Relaxed point defects in MgHf3N4 (Pm-3m)

Each is one defect in a periodic cell, named by the atoms that it adds and removes. Nearby atoms may have rearranged, and its site needn't be the most stable one. Unless it was free, the lattice is the bulk crystal's, which may come from another functional.

One interstitial He atom (HeHf24Mg8N32), relaxed in r2SCAN with the lattice free:
65
Lattice="8.9918 -0.0064 -0.0064 -0.0064 8.9919 -0.0064 8.9791 8.979 8.9787" pbc="T T T"
N 4.504 2.263 -0.005
N 2.265 4.501 -0.005
Mg 4.508 4.505 -0.006
N 6.733 4.506 -0.008
N 4.508 6.731 -0.008
Hf 6.728 6.726 -0.007
He 0.918 0.916 0.913
N 2.239 2.237 2.234
N 6.744 2.246 2.243
Hf 4.499 2.253 2.25
Hf 2.255 4.497 2.25
N 4.497 4.494 2.247
Hf 6.736 4.496 2.25
N 2.249 6.741 2.243
Hf 4.498 6.734 2.25
N 6.745 6.743 2.241
Hf 8.963 2.298 2.294
N 8.992 4.495 2.253
Hf 8.989 6.747 2.255
Hf 2.3 8.961 2.294
N 4.497 8.99 2.253
Hf 6.75 8.987 2.255
N 8.943 8.94 2.353
Mg 4.495 4.493 4.49
N 6.737 4.494 4.491
Mg 8.991 4.499 4.496
N 11.244 4.488 4.485
N 4.496 6.734 4.491
Hf 6.736 6.734 4.49
N 8.989 6.724 4.496
Hf 11.247 6.727 4.486
Mg 4.501 8.989 4.496
N 6.727 8.987 4.496
Mg 8.983 8.98 4.499
N 11.25 8.983 4.485
N 4.49 11.242 4.485
Hf 6.73 11.245 4.486
N 8.985 11.248 4.485
Hf 11.241 11.238 4.481
N 6.74 6.738 6.735
Hf 8.99 6.72 6.717
N 11.238 6.736 6.733
Hf 13.488 6.727 6.724
Hf 6.722 8.988 6.717
N 8.984 8.982 6.728
Hf 11.252 8.981 6.738
N 13.493 8.98 6.715
N 6.739 11.236 6.733
Hf 8.983 11.25 6.738
N 11.234 11.232 6.725
Hf 13.484 11.238 6.718
Hf 6.73 13.485 6.724
N 8.983 13.491 6.715
Hf 11.241 13.481 6.718
N 13.482 13.479 6.718
Mg 8.882 8.88 8.877
N 11.351 8.934 8.931
N 8.936 11.348 8.931
Hf 11.285 11.283 8.945
Mg 13.496 8.974 8.971
N 15.726 8.975 8.972
Hf 15.735 11.243 8.971
Mg 8.976 13.494 8.971
N 8.978 15.723 8.972
Hf 11.246 15.733 8.971

One interstitial F atom (FHf24Mg8N32), relaxed in r2SCAN with the lattice free:
65
Lattice="9.0134 -0.0148 0.0148 -0.0148 9.0134 0.0148 9.0134 9.0134 9.043" pbc="T T T"
N 9.009 2.258 0.021
N 2.26 9.007 0.021
N 8.864 8.862 1.999
N 2.299 2.297 2.201
Hf 4.512 2.253 2.244
Hf 8.995 2.265 2.233
Hf 2.256 4.51 2.244
N 4.499 4.497 2.246
N 9.009 4.477 2.239
Hf 8.984 6.753 2.227
Hf 2.267 8.993 2.233
N 4.479 9.007 2.239
Hf 6.755 8.982 2.227
Hf 6.741 4.499 2.255
Hf 4.502 6.739 2.255
N 6.743 6.741 2.254
N 11.248 6.759 2.28
N 6.762 11.246 2.28
F 9.93 9.927 3.598
Mg 4.507 4.505 4.513
N 6.719 4.525 4.516
Mg 9.005 4.553 4.523
N 4.528 6.716 4.516
Hf 6.726 6.723 4.516
N 9.011 6.747 4.517
Hf 11.301 6.753 4.544
Mg 4.556 9.002 4.523
N 6.749 9.009 4.517
Hf 6.755 11.298 4.544
Hf 11.281 11.278 4.548
N 13.492 11.271 4.533
N 11.274 13.49 4.533
Mg 8.859 8.857 4.669
N 11.529 8.862 4.664
N 8.864 11.527 4.664
N 6.759 6.757 6.769
N 9.011 9.009 6.779
Hf 11.301 8.982 6.773
N 13.541 8.994 6.824
Hf 15.739 8.995 6.817
N 11.248 11.246 6.766
Hf 8.984 11.298 6.773
Hf 13.515 11.256 6.802
N 15.757 11.257 6.799
N 8.997 13.539 6.824
Hf 11.258 13.513 6.802
N 13.504 13.501 6.808
Hf 15.746 13.513 6.81
Hf 8.997 15.737 6.817
Hf 13.515 15.743 6.81
N 11.26 15.754 6.799
Mg 9.005 9.002 8.972
Mg 13.52 8.998 9.036
N 15.732 8.994 9.015
Hf 11.269 11.267 9.031
N 13.513 11.265 9.044
Hf 15.755 11.256 9.041
Mg 9 13.518 9.036
N 11.268 13.51 9.044
Mg 13.51 13.508 9.046
N 8.997 15.73 9.015
Hf 15.746 15.743 9.041
Hf 11.258 15.752 9.041
N 15.748 13.501 9.053
N 13.504 15.746 9.053

One interstitial C atom (CHf24Mg8N32), relaxed in r2SCAN with the lattice free:
65
Lattice="8.9691 0 0 0 8.9691 0 8.9691 8.9691 9.0786" pbc="T T T"
Mg 4.501 4.498 0
C 8.985 8.983 1.619
Hf 4.501 2.226 2.24
N 2.262 2.259 2.25
N 6.74 2.259 2.25
Hf 2.228 4.498 2.24
N 4.501 4.498 2.248
Hf 6.773 4.498 2.24
N 8.985 4.498 2.238
N 2.262 6.738 2.25
N 6.74 6.738 2.25
Hf 4.501 6.771 2.24
Hf 8.985 6.832 2.246
N 4.501 8.983 2.238
Hf 6.835 8.983 2.246
Hf 11.136 8.983 2.246
Hf 8.985 11.134 2.246
N 8.985 8.983 2.965
Mg 4.501 4.498 4.488
N 6.73 4.498 4.501
Mg 8.985 4.498 4.504
N 11.241 4.498 4.501
N 4.501 6.727 4.501
Hf 6.736 6.734 4.544
Hf 11.235 6.734 4.544
Mg 4.501 8.983 4.504
N 4.501 11.239 4.501
Hf 6.736 11.232 4.544
Hf 11.235 11.232 4.544
N 8.985 6.679 4.566
N 6.681 8.983 4.566
N 11.289 8.983 4.566
N 8.985 11.287 4.566
Mg 8.985 8.983 4.803
N 6.745 6.743 6.785
N 11.226 6.743 6.785
Hf 13.47 6.725 6.785
N 8.985 8.983 6.794
Hf 11.283 8.983 6.787
N 13.47 8.983 6.778
Hf 15.657 8.983 6.787
N 6.745 11.223 6.785
N 11.226 11.223 6.785
Hf 13.47 11.241 6.785
Hf 8.985 11.281 6.787
Hf 6.727 13.468 6.785
N 8.985 13.468 6.778
Hf 11.244 13.468 6.785
N 13.47 13.468 6.783
Hf 8.985 15.654 6.787
Mg 8.985 8.983 8.796
N 11.305 8.983 8.99
N 15.635 8.983 8.99
Hf 11.231 11.228 9.025
Hf 15.709 11.228 9.025
N 8.985 11.302 8.99
N 8.985 15.633 8.99
Hf 11.231 15.707 9.025
Hf 15.709 15.707 9.025
Mg 13.47 8.983 9.06
N 13.47 11.241 9.065
Mg 8.985 13.468 9.06
N 11.243 13.468 9.065
N 15.697 13.468 9.065
N 13.47 15.695 9.065

One interstitial Cl atom (ClHf24Mg8N32), relaxed in r2SCAN with the lattice free:
65
Lattice="9.0439 0.0133 -0.0133 0.0133 9.0796 0.0192 9.044 9.1121 9.0855" pbc="T T T"
Mg 4.575 0.063 0.034
Hf 2.27 2.005 0.05
Hf 6.797 2.232 0.038
N 9.014 2.205 0.033
N 4.495 2.263 0.038
N 6.712 4.549 0.039
N 9.052 6.832 0.028
Hf 2.314 6.901 0.028
N 2.278 9.033 0.046
Mg 4.675 4.444 0.144
Hf 6.749 6.892 0.085
N 6.828 9.123 0.059
Mg 9.017 9.06 0.05
Cl 1.798 4.377 0.211
N 4.691 7.135 0.229
N 4.495 4.551 2.326
N 6.795 6.833 2.33
Hf 9.044 6.813 2.333
N 11.323 6.804 2.287
Hf 4.546 6.873 2.327
N 9.057 9.084 2.336
N 6.791 11.365 2.323
Hf 9.057 11.356 2.331
N 11.306 11.354 2.333
Hf 6.797 4.55 2.357
N 9.014 4.555 2.384
N 4.538 9.119 2.384
Hf 6.81 9.108 2.352
Hf 11.311 9.095 2.364
Hf 4.514 11.318 2.369
Hf 11.314 4.552 2.57
Mg 4.575 4.554 4.525
Hf 6.783 6.835 4.578
N 9.033 6.841 4.584
Hf 11.307 6.886 4.574
N 13.56 6.855 4.592
N 6.802 9.087 4.6
Mg 9.03 9.098 4.589
N 11.295 9.101 4.586
Mg 13.593 9.091 4.596
Hf 6.81 11.335 4.579
Hf 11.311 11.323 4.592
N 13.582 11.317 4.555
N 9.057 11.352 4.603
N 6.828 13.628 4.564
Mg 9.017 13.637 4.627
N 11.322 13.655 4.641
N 13.735 13.472 6.539
N 11.163 6.97 6.717
N 9.033 9.104 6.846
Hf 11.307 9.114 6.801
N 13.56 9.095 6.832
Hf 15.827 9.122 6.839
Hf 13.589 11.373 6.801
N 15.839 11.371 6.841
Hf 15.793 13.616 6.782
Hf 11.358 13.672 6.773
Hf 9.044 11.354 6.874
N 11.323 11.4 6.884
N 9.052 13.659 6.855
Hf 9.033 15.931 6.854
Hf 13.555 15.877 6.909
N 15.796 15.904 6.882
N 12.53 14.637 8.149
Mg 17.731 13.725 9.061
